Relaxed surfaces of Cs3Ga3Te2S4 (C2/c)

Miller indices refer to the conventional cell with roughly a = 7.7 Å, b = 12.7 Å, c = 18.6 Å, beta = 113.3°. A slab's termination, or an adsorbate's site, needn't be the most stable one. Unless it was free, the lattice is the bulk crystal's, which may come from another functional.

A (010) slab (12 Cs, 12 Ga, 16 S and 8 Te atoms), relaxed in r2SCAN:
48
Lattice="7.7031 0 0 -0.3505 17.1842 0 0 0 26.7664" pbc="T T F"
Cs 0.728 1.599 8.517
Cs 2.948 6.993 8.517
Te 6.466 9.048 8.497
Cs 5.514 12.888 8.464
Te 4.563 16.729 8.497
S 3.888 3.507 9.047
S 7.492 5.085 9.047
S 2.328 11.008 9.013
S 0.998 14.768 9.013
Ga 4.478 1.574 10.12
Ga 6.902 7.018 10.12
Ga 0.538 10.129 10.12
Ga 1.663 12.888 10.126
Ga 2.788 15.648 10.12
Ga 5.69 4.296 10.227
S -0.088 12.002 11.319
S 3.414 13.775 11.319
S 6.232 2.378 11.366
S 5.147 6.214 11.366
Te 2.664 0.52 11.689
Te 1.012 8.072 11.689
Cs 4.609 10.144 11.926
Cs 6.42 15.632 11.926
Cs 1.838 4.296 12.175
Cs 1.663 12.888 14.592
Cs 4.784 1.552 14.84
Cs 6.596 7.04 14.84
Te 2.489 9.112 15.078
Te 0.837 16.664 15.078
S 0.087 3.41 15.447
S 3.589 5.183 15.447
S 6.057 10.97 15.4
S 4.972 14.806 15.4
Ga 5.514 12.888 16.539
Ga 0.713 1.537 16.647
Ga 1.838 4.296 16.641
Ga 2.963 7.055 16.647
Ga 4.302 10.166 16.647
Ga 6.726 15.61 16.647
S 3.712 12.099 17.72
S 7.317 13.677 17.72
S 2.504 2.416 17.753
S 1.173 6.176 17.753
Cs 0.553 10.192 18.249
Cs 2.773 15.585 18.249
Te 6.641 0.456 18.269
Cs 5.69 4.296 18.302
Te 4.738 8.136 18.269

A (110) slab (12 Cs, 12 Ga, 16 S and 8 Te atoms), relaxed in r2SCAN:
48
Lattice="7.5003 0 0 -3.7246 18.3058 0 0 0 27.3606" pbc="T T F"
Cs -3.473 17.95 8.423
Te -0.879 11.272 8.665
Cs 1.394 6.437 8.797
S 0.182 17.417 8.803
S 5.198 5.503 8.879
Cs 2.853 12.275 9.104
Te 2.163 2.776 9.867
S -2.524 14.927 10.027
S 3.636 8.76 10.254
Ga 3.688 0.703 10.438
Ga 4.428 3.986 10.394
Ga -1.175 13.125 10.52
Ga -0.566 16.054 10.458
Ga 4.933 6.902 10.648
Ga -1.856 9.806 10.614
Te 5.949 1.905 10.976
S 0.717 14.269 11.102
S -0.633 7.979 11.297
S -0.841 17.628 12.113
S 4.146 5.416 12.195
Te -2.211 11.641 12.447
Cs 2.984 16.863 12.783
Cs 0.424 4.785 13.004
Cs 1.478 10.327 12.953
Cs 3.943 2.049 14.357
Cs -0.836 14.813 14.408
Cs 5.158 8.277 14.577
Te 2.854 13.499 14.914
S 0.221 1.418 15.166
S 1.483 7.513 15.247
S 1.276 17.161 16.063
S -0.075 10.871 16.258
Te 5.918 4.929 16.384
Ga 2.498 15.334 16.747
Ga 3.209 18.238 16.713
Ga 1.817 12.015 16.84
Ga 0.679 6.131 16.923
Ga 1.208 9.086 16.903
Ga -0.061 2.848 16.967
S -2.994 16.38 17.107
S 3.166 10.213 17.333
Te 2.204 4.059 17.494
Cs -2.21 12.865 18.256
S 6.669 1.331 18.482
Cs 2.972 0.398 18.564
S 0.46 7.723 18.557
Te 1.521 13.869 18.696
Cs 4.115 7.19 18.938

A (130) slab (18 Cs, 18 Ga, 24 S and 12 Te atoms), relaxed in r2SCAN with the first 30 atoms held:
72
Lattice="13.2261 0 0 6.4234 17.5527 0 0 0 27.6769" pbc="T T F"
S 12.723 16.652 11.84
S 8.476 5.095 11.858
Te 16.613 11.969 11.86
S 12.178 0.253 12.149
Te 10.466 10.932 12.148
S 14.356 6.249 12.167
Te 2.243 2.376 13.206
Cs 8.691 1.283 13.439
S 4.167 8.218 13.485
S 6.367 14.206 13.462
Cs 13.447 13.474 13.607
Cs 10.972 7.414 13.693
Ga 14.285 4.646 13.818
Ga 16.333 10.234 13.82
Ga 18.542 16.209 13.782
Ga 13.099 1.466 13.859
Ga 15.266 7.456 13.894
Ga 17.475 13.431 13.857
Cs 9.61 16.251 13.984
Cs 7.135 10.191 14.07
Cs 5.468 4.829 14.238
S 14.215 9.459 14.215
S 16.415 15.447 14.192
Te 11.916 3.736 14.471
S 15.206 5.859 15.528
Te 10.116 12.733 15.529
S 19.452 17.416 15.51
S 5.682 1.017 15.819
S 7.859 7.013 15.837
Te 17.195 11.696 15.817
Te 10.035 11.13 8.15
S 7.672 5.513 8.518
S 11.99 16.937 8.48
Te 8.832 1.629 9.523
Cs 2.463 0.362 9.773
S 12.981 13.4 9.946
S 10.755 7.455 9.958
Ga 6.447 0.678 10.118
Ga 7.59 3.887 10.085
Ga 9.665 9.462 10.115
Ga 10.844 12.613 10.13
Ga 11.864 15.39 10.121
Cs 4.76 6.708 10.173
Ga 8.603 6.691 10.208
Cs 13.541 9.645 10.443
Cs 7.087 12.36 10.367
Cs 15.8 15.571 10.47
Cs 11.64 4.12 10.605
S 7.554 8.707 10.638
S 9.75 14.608 10.566
Te 5.225 2.934 10.741
Te 8.933 3.178 16.936
S 13.028 14.958 17.038
Cs 2.518 1.992 17.072
S 10.832 9.057 17.111
Cs 4.781 8.094 17.207
Cs 7.041 14.02 17.234
Cs 13.495 11.305 17.31
Ga 9.738 11.052 17.547
Ga 11.979 16.973 17.469
Cs 15.822 16.957 17.504
Ga 6.569 2.226 17.592
Ga 7.711 5.434 17.559
Ga 8.718 8.275 17.556
Ga 10.917 14.203 17.561
S 7.601 10.265 17.731
S 9.827 16.21 17.719
Cs 11.696 5.751 17.904
Te 5.326 4.483 18.154
S 6.486 0.599 19.159
S 8.592 6.728 19.197
Te 10.547 12.535 19.527

A (11-1) slab (12 Cs, 12 Ga, 16 S and 8 Te atoms), relaxed in r2SCAN with the first 16 atoms held:
48
Lattice="7.5003 0 0 -0.18 17.1869 0 0 0 29.348" pbc="T T F"
Te 3.001 8.873 12.884
Ga 1.299 4.036 13.055
Cs 6.751 9.987 13.069
S 0.027 5.93 13.188
S 3.263 4.851 13.92
S 0.61 2.121 14.095
Ga 1.977 6.754 14.064
Cs 4.367 1.368 14.549
Cs 0.231 15.241 14.799
Ga 2.621 9.855 15.284
S 3.988 14.487 15.253
S 1.335 11.758 15.428
S 4.57 10.679 16.16
Cs 5.347 6.622 16.279
Ga 3.299 12.573 16.293
Te 1.597 7.736 16.464
Cs 3.682 15.024 8.309
Te 5.101 7.475 8.721
S 7.301 14.417 8.682
Ga 5.699 9.814 9.127
S 4.535 11.721 9.222
S 0.245 10.585 9.652
Cs 1.351 7.171 9.76
Ga 6.606 12.574 9.816
Ga 7.261 15.38 10.763
S 1.47 3.29 10.912
Cs 5.242 4.243 10.974
Te 5.947 0.356 11.069
Te 2.063 16.391 11.538
Ga 0.731 1.347 11.889
S 6.596 13.482 11.927
Cs 2.905 12.738 12.245
Cs 1.693 3.871 17.104
S 5.502 3.127 17.421
Ga 3.866 15.261 17.459
Te 2.535 0.217 17.81
Te 6.151 16.252 18.279
Cs 6.856 12.366 18.374
S 3.128 13.318 18.436
Ga 4.837 1.229 18.586
Ga 5.492 4.034 19.532
Cs 3.247 9.437 19.588
S 4.353 6.024 19.696
S 0.063 4.888 20.126
Ga 6.399 6.794 20.221
Te 6.997 9.134 20.627
S 4.797 2.192 20.666
Cs 0.916 1.584 21.039
